Computed properties of Zn4CBr4 (I4/mmm)

Zn4CBr4 was derived from Cd4CCl4 (I4/mmm; itself a randomly generated crystal) by replacing Cl by Br, then replacing Cd by Zn.

Structure relaxed by PBE in the program Quantum ESPRESSO. Relaxed separately: the machine-learned potential PET-OMat-S.

Computing times, on virtual CPUs of a shared server
Method | k-points | One run
PBE (Quantum ESPRESSO) | 6×6×6 | 86 s on 6 CPUs
PET-OMat-S | n/a | under 1 s on 1 CPU
One run is the wall time to compute the 9-atom cell from scratch, at fixed geometry with those k-points, plus any analysis of its bands, orbitals and charges, which differs between methods.

A machine-learned potential finds that this structure, once disturbed, distorts and gains at least 484 meV per atom. The density of states is a broadened average over interpolated bands, and can be 20% or more from the value at the Fermi level itself. The orbitals' densities at the program's own Fermi level add up to more than the PBE density of states. Two such values in three are over 10% too low, and some by half. The formation energy's elemental references include the Br2 molecule and diamond-cubic C.

The crystal is tetragonal (I4/mmm). Its primitive cell in POSCAR format:
Zn4CBr4
1.0
-4.7115 0 0
0 4.7115 0
2.3558 -2.3558 -7.6152
C Br Zn
1 4 4
Direct
0.5 0.5 0
0.1038 0.1038 0.2076
0.75 0.25 0.5
0.25 0.75 0.5
0.8962 0.8962 0.7924
0.5 0 0
0 0.5 0
0.6403 0.6403 0.2806
0.3597 0.3597 0.7194

At 0 K, PET-OMat-S finds it unstable, with imaginary vibration at the zone centre (down to 111i cm⁻¹).

Method | Formation energy (eV/atom) | Volume per atom (Å³) | Density of states at E_F (states/eV per atom)
PBE | 0.018 | 18.78 | 0.04
PET-OMat-S | −0.020 | 18.88 | n/a

It has no band gap in PBE, and the states at the Fermi level are mainly Br p and Zn s. Local-orbital LDA in the program SIESTA disagrees on the formation energy, giving −0.334 eV/atom.